Relaxed surfaces of CaHfSr3O6 (R-3c)

Miller indices refer to the conventional cell with roughly a = 9.8 Å, c = 11.7 Å. A slab's termination, or an adsorbate's site, needn't be the most stable one. Unless it was free, the lattice is the bulk crystal's, which may come from another functional.

A (11-20) slab (6 Ca, 6 Hf, 36 O and 18 Sr atoms), relaxed in r2SCAN:
66
Lattice="6.9373 0 0 -0.3478 9.6808 0 0 0 28.8635" pbc="T T F"
Sr 0.846 0.706 7.935
Sr 2.448 4.134 7.935
O 0.286 6.045 7.866
O 2.661 8.476 7.866
Sr 4.942 7.261 8.252
O 3.029 1.858 8.551
O 0.265 2.982 8.551
O 5.591 0.067 8.825
O 4.641 4.773 8.825
Ca 5.116 2.42 9.425
Hf 6.676 4.849 9.384
Ca 1.473 7.261 9.401
Hf 3.208 9.672 9.384
O 1.752 4.989 10.107
O 1.195 9.532 10.107
O 6.321 6.632 10.462
O 3.563 7.89 10.462
Sr 1.647 2.42 10.934
O 4.096 1.12 11.104
O 6.136 3.721 11.104
Sr 3.989 5.526 11.268
Sr 5.895 8.995 11.268
Sr 0.51 5.541 12.626
Sr 2.436 8.98 12.626
O 0.528 1.167 12.773
O 2.767 3.673 12.773
Sr 5.116 2.42 12.985
O 2.897 6.621 13.403
O 0.05 7.9 13.403
O 5.275 5.012 13.786
O 4.609 9.509 13.786
Hf 0 0 14.432
Ca 1.647 2.42 14.445
Hf 3.295 4.84 14.432
Ca 4.942 7.261 14.419
O 1.98 0.172 15.078
O 1.314 4.668 15.078
O 6.54 1.78 15.46
O 3.692 3.06 15.46
Sr 1.473 7.261 15.879
O 3.822 6.008 16.091
O 6.062 8.514 16.091
Sr 4.153 0.701 16.237
Sr 6.079 4.14 16.237
Sr 0.694 0.685 17.595
Sr 2.6 4.155 17.595
O 0.454 5.96 17.759
O 2.493 8.561 17.759
Sr 4.942 7.261 17.93
O 3.027 1.791 18.401
O 0.268 3.049 18.401
O 5.394 0.149 18.756
O 4.838 4.692 18.756
Ca 1.473 7.261 19.438
Hf 3.381 0.009 19.48
Ca 5.116 2.42 19.463
Hf -0.086 4.832 19.48
O 1.948 4.908 20.039
O 0.999 9.613 20.039
O 6.324 6.698 20.313
O 3.56 7.823 20.313
Sr 1.647 2.42 20.612
Sr 4.141 5.547 20.929
Sr 5.743 8.974 20.929
O 3.928 1.205 20.997
O 6.304 3.636 20.997

A (10-11) slab (4 Ca, 4 Hf, 24 O and 12 Sr atoms), relaxed in r2SCAN with the first 16 atoms held:
44
Lattice="6.9373 0 0 -0.1739 6.9351 0 0 0 28.518" pbc="T T F"
O 6.192 0.164 11.676
Sr 0.185 4.774 12.423
O 3.344 1.048 12.583
O 4.93 3.602 12.821
Hf 2.947 3.022 13.154
O 0.964 2.442 13.487
O 2.55 4.996 13.725
Sr 5.709 1.269 13.885
O 6.639 5.88 14.633
Sr 2.241 0.241 14.887
Ca 4.594 4.711 14.887
O 3.477 2.638 15.142
Sr 1.126 3.683 15.89
O 4.259 6.748 16.05
O 0.008 1.462 16.288
Hf 6.242 6.4 16.621
O 0.137 5.767 7.84
Ca 4.968 4.595 8.01
Sr 2.488 0.647 8.233
O 3.51 2.938 8.328
O 4.417 6.656 9.019
Sr 1.37 3.918 9.1
O 0.336 1.602 9.328
Hf 6.437 6.591 9.572
O 5.932 4.53 10.073
O 1.494 6.252 10.313
Sr 4.8 2.375 10.466
O 2.426 3.403 11.203
Sr 3.7 5.784 11.441
Ca 1.279 1.289 11.477
O 5.706 4.401 16.981
O 1.294 6.042 17.118
Sr 4.561 2.186 17.301
O 2.32 3.237 18.001
Ca 1.224 1.044 18.393
Sr 3.45 5.729 18.411
O 5.892 6.861 18.666
Sr 6.781 4.542 19.349
O 3.32 1.066 19.399
Hf 2.629 3.065 19.945
O 4.655 3.453 19.978
O 0.719 2.284 20.219
O 2.039 4.9 20.261
Sr 5.491 1.293 20.564

A (21-31) slab (8 Ca, 8 Hf, 48 O and 24 Sr atoms), relaxed in r2SCAN with the first 40 atoms held:
88
Lattice="6.9373 0 0 -0.5217 15.347 0 0 0 29.5109" pbc="T T F"
Ca 1.3 8.235 11.997
O 4.93 10.892 12.221
O 6.059 4.314 12.412
O 2.55 12.544 12.398
Sr 2.067 15.014 12.449
O 6.192 7.307 12.752
Hf 2.947 10.525 12.78
O -0.298 13.743 12.808
O 0.356 1.39 13.147
Sr 3.827 6.036 13.11
O 3.344 8.506 13.162
O 0.964 10.158 13.339
Ca 4.594 12.815 13.563
O 4.259 15.157 13.68
Sr 4.942 2.513 13.771
O 2.591 3.783 13.966
Sr 5.709 9.292 14.224
Hf 6.242 15.105 14.346
Sr 0.359 5.572 14.469
O 3.477 11.081 14.727
Sr 1.126 12.351 14.922
O 1.288 15.053 15.013
Ca 1.473 2.048 15.129
O 5.104 4.705 15.354
O 2.724 6.357 15.531
O 5.712 13.474 15.545
Sr 2.241 8.827 15.582
O 6.366 1.12 15.885
Hf 3.121 4.338 15.913
O -0.124 7.556 15.941
Sr 3.479 15.196 16.243
O 3.518 2.319 16.295
O 0.008 10.549 16.28
O 1.138 3.971 16.471
Ca 4.768 6.628 16.696
O 4.432 8.97 16.812
Sr 4.594 11.673 16.904
O 2.243 12.943 17.098
Sr 5.883 3.105 17.356
Hf 6.416 8.918 17.479
O 2.234 0.845 7.808
Sr 0.521 2.466 8.405
Ca 0.788 14.488 8.917
O 5.273 1.664 9.145
Hf 3.301 1.266 9.44
O 2.801 3.342 9.423
Sr 2.3 5.681 9.512
O 0.063 4.502 9.726
O 6.086 13.226 9.829
O 2.869 14.549 9.978
O 0.087 7.637 10.147
Sr 3.848 12.384 10.141
O 1.214 0.98 10.297
Ca 4.885 3.57 10.418
O 4.475 6.078 10.624
O 2.617 10.061 10.806
Sr 4.805 8.575 10.876
Sr 6 0.165 11.127
Hf 6.532 5.925 11.123
Sr 0.244 11.836 11.448
O 3.831 1.793 11.554
Sr 1.487 3.102 11.775
O 1.609 5.899 11.846
Sr 0.032 14.759 17.594
O 3.6 4.969 17.908
Sr 1.181 6.088 18.01
O 1.495 8.753 18.104
Ca 1.1 11.217 18.321
O 4.773 13.853 18.478
O 2.955 0.139 18.676
Sr 2.645 2.597 18.709
O 5.698 7.28 18.667
O 0.26 1.542 18.79
O 5.942 10.372 18.911
Sr 3.723 9.134 19.143
Hf 2.736 13.49 19.097
O 3.214 11.426 19.266
O 0.224 4.493 19.582
O 0.728 13.215 19.63
O 4.926 2.818 19.786
Sr 4.964 5.228 19.902
Ca 4.96 0.441 19.995
Sr 5.419 12.408 20.291
Hf 0.043 2.551 20.453
O 3.406 13.982 20.94
O 1.929 2.325 20.988
Sr 1.247 15.335 21.308
O 6.496 0.907 21.498

A (12-32) slab (8 Ca, 8 Hf, 48 O and 24 Sr atoms), relaxed in r2SCAN:
88
Lattice="9.687 0 0 -0.2491 12.1131 0 0 0 26.77" pbc="T T F"
Ca 7.052 3.151 7.628
O 8.114 5.198 7.912
O 9.197 2.369 7.986
Sr 0.165 6.958 8.084
O 5.257 2.112 8.24
O 1.415 4.92 8.312
Sr 2.065 1.798 8.524
O 0.719 11.764 8.834
Sr 5.305 11.98 8.828
Hf 9.425 4.043 9.036
O 7.499 11.069 8.997
O 1.389 8.881 9.196
Hf 9.213 10.112 9.191
O 8.275 8.287 9.449
Sr 3.723 8.066 9.739
Sr 7.013 6.126 9.917
O 4.487 5.564 10.024
O 7.626 3.447 10.064
Sr 8.729 1.05 10.171
O 0.982 2.992 10.436
Ca 2.164 5.031 10.424
Ca 2.033 10.942 10.413
O 3.435 0.914 10.476
O 9.522 5.692 10.494
O 4.289 10.34 10.503
Sr 5.281 2.942 10.572
O 6.358 0.554 11.06
O 9.437 10.41 11.116
Sr 6.791 9.826 11.344
O 5.589 7.721 11.604
Sr 0.299 7.824 11.589
O 2.687 7.08 11.68
Hf 4.304 12.012 11.924
Hf 4.479 5.948 12.05
Sr 8.652 4.138 12.355
O 3.321 4.299 12.43
O 6.291 5.015 12.356
Sr 2.102 2.104 12.469
O 9.265 1.247 12.714
O 2.544 11.281 12.712
O 4.65 1.522 13.166
Ca 6.978 0.852 13.268
Sr 3.668 8.962 13.276
O 5.461 10.942 13.3
Ca 6.805 6.979 13.502
O 8.073 9.002 13.47
Sr 0.179 10.982 13.494
O 9.133 6.309 13.604
O 4.518 6.584 14.057
O 1.303 8.663 14.058
O 0.775 3.532 14.34
Sr 1.994 5.728 14.301
O 7.493 2.816 14.414
Sr 5.132 3.693 14.415
Hf 9.304 1.883 14.72
Hf 9.23 7.932 14.846
O 1.409 0.751 15.09
Sr 3.797 0.007 15.181
O 8.195 0.11 15.166
Sr 6.744 10.118 15.426
O 7.425 7.277 15.71
O 4.097 9.534 15.654
Sr 8.502 4.889 16.198
O 4.261 2.139 16.276
Ca 1.933 2.8 16.346
O 3.114 4.839 16.334
O 0.661 6.917 16.294
O 9.245 9.604 16.267
Ca 1.814 9.002 16.357
Sr 5.054 6.781 16.599
O 9.296 2.267 16.746
O 6.158 4.384 16.706
Sr 6.771 1.705 16.853
Sr 0.125 11.878 17.031
O 5.259 11.657 17.321
Hf 4.322 9.832 17.579
O 2.458 11.063 17.574
Hf 4.358 3.788 17.734
O 6.035 8.875 17.773
Sr 8.23 7.964 17.942
O 3.129 8.18 17.936
Sr 2.031 6.033 18.246
O 2.681 2.911 18.458
O 8.527 5.719 18.53
Sr 3.931 0.873 18.686
O 4.587 5.462 18.784
O 5.669 2.633 18.858
Ca 6.731 4.68 19.142
